Relaxed structures: Ni(111) on Na2O(110) (antifluorite structure)

The metal film is strained to fit the substrate, and the learned potential PET-MAD placed it. DFT then relaxed the substrate's upper half and the film's two nearest planes, with the rest of the film rigid.

The substrate's slab alone (40 Na and 20 O atoms), relaxed in r2SCAN+rVV10:
60
Lattice="3.8734 5.4779 0 -11.6203 5.4779 0 0 0 27.14" pbc="T T F"
Na -1.938 1.254 5.5
Na -5.808 4.205 5.503
Na -1.935 4.205 5.503
Na 1.939 4.205 5.503
Na -9.685 6.731 5.5
Na -5.811 6.731 5.5
Na -1.938 6.731 5.5
Na -5.808 9.682 5.503
O -7.747 5.47 5.656
O -3.873 5.47 5.656
O 0 5.47 5.656
O -7.747 10.947 5.656
O -1.938 2.734 7.404
O -9.685 8.212 7.404
O -5.812 8.212 7.404
O -1.938 8.212 7.404
Na 0 1.364 7.475
Na -7.744 4.097 7.477
Na -3.871 4.097 7.477
Na 0.003 4.097 7.477
Na -7.747 6.842 7.475
Na -3.874 6.842 7.475
Na 0 6.842 7.475
Na -7.744 9.575 7.477
O 0 0 9.411
Na -1.937 1.37 9.411
Na -5.81 4.108 9.41
Na -1.937 4.108 9.41
Na 1.937 4.108 9.41
O -7.747 5.478 9.411
O -3.873 5.478 9.411
O 0 5.478 9.411
Na -9.684 6.847 9.411
Na -5.81 6.847 9.411
Na -1.937 6.847 9.411
Na -5.81 9.586 9.41
Na -0.003 1.373 11.343
Na -7.745 4.107 11.342
Na -3.871 4.107 11.342
Na 0.002 4.107 11.342
Na -7.75 6.851 11.343
Na -3.876 6.851 11.343
Na -0.003 6.851 11.343
Na -7.745 9.585 11.342
O -1.938 2.738 11.414
O 1.936 2.738 11.414
O -5.811 8.216 11.414
O -1.938 8.216 11.414
O -7.747 5.476 13.166
O -3.874 5.476 13.166
O 0 5.476 13.166
O 3.873 5.476 13.166
Na -1.938 1.256 13.319
Na -5.807 4.211 13.32
Na -1.934 4.211 13.32
Na 1.94 4.211 13.32
Na -9.684 6.734 13.319
Na -5.811 6.734 13.319
Na -1.938 6.734 13.319
Na -5.807 9.689 13.32

The strained film alone (64 Ni atoms), relaxed in r2SCAN+rVV10:
64
Lattice="3.8734 5.4779 0 -11.6203 5.4779 0 0 0 27.14" pbc="T T F"
Ni -3.311 1.657 15.646
Ni -0.89 2.342 15.646
Ni 1.531 3.027 15.646
Ni -5.006 3.369 15.646
Ni -2.585 4.054 15.646
Ni -9.121 4.396 15.646
Ni -0.164 4.739 15.646
Ni -6.7 5.081 15.646
Ni 2.257 5.423 15.646
Ni -4.28 5.766 15.646
Ni -10.816 6.108 15.646
Ni -1.859 6.451 15.646
Ni -8.395 6.793 15.646
Ni -5.974 7.478 15.646
Ni -3.553 8.162 15.646
Ni -7.669 9.19 15.646
Ni -0.589 0.941 17.616
Ni -2.284 2.653 17.616
Ni 0.137 3.338 17.616
Ni -6.399 3.68 17.616
Ni 2.558 4.023 17.616
Ni -3.978 4.365 17.616
Ni -1.557 5.05 17.616
Ni -8.094 5.392 17.616
Ni 0.864 5.734 17.616
Ni -5.673 6.077 17.616
Ni -3.252 6.762 17.616
Ni -9.788 7.104 17.616
Ni -0.831 7.446 17.616
Ni -7.367 7.789 17.616
Ni -4.947 8.473 17.616
Ni -6.641 10.185 17.616
Ni -1.982 1.253 19.595
Ni 0.439 1.937 19.595
Ni -3.676 2.965 19.595
Ni -1.255 3.649 19.595
Ni -7.792 3.992 19.595
Ni 1.166 4.334 19.595
Ni -5.371 4.676 19.595
Ni -2.95 5.361 19.595
Ni -9.486 5.704 19.595
Ni -0.529 6.046 19.595
Ni -7.066 6.388 19.595
Ni -4.645 7.073 19.595
Ni -2.224 7.758 19.595
Ni -8.76 8.1 19.595
Ni -6.339 8.785 19.595
Ni -8.034 10.497 19.595
Ni -3.353 1.595 21.596
Ni -0.933 2.28 21.596
Ni 1.488 2.965 21.596
Ni -5.048 3.307 21.596
Ni -2.627 3.992 21.596
Ni -9.164 4.334 21.596
Ni -0.206 4.676 21.596
Ni -6.743 5.019 21.596
Ni 2.215 5.361 21.596
Ni -4.322 5.704 21.596
Ni -10.858 6.046 21.596
Ni -1.901 6.388 21.596
Ni -8.437 6.731 21.596
Ni -6.016 7.415 21.596
Ni -3.596 8.1 21.596
Ni -7.711 9.127 21.596
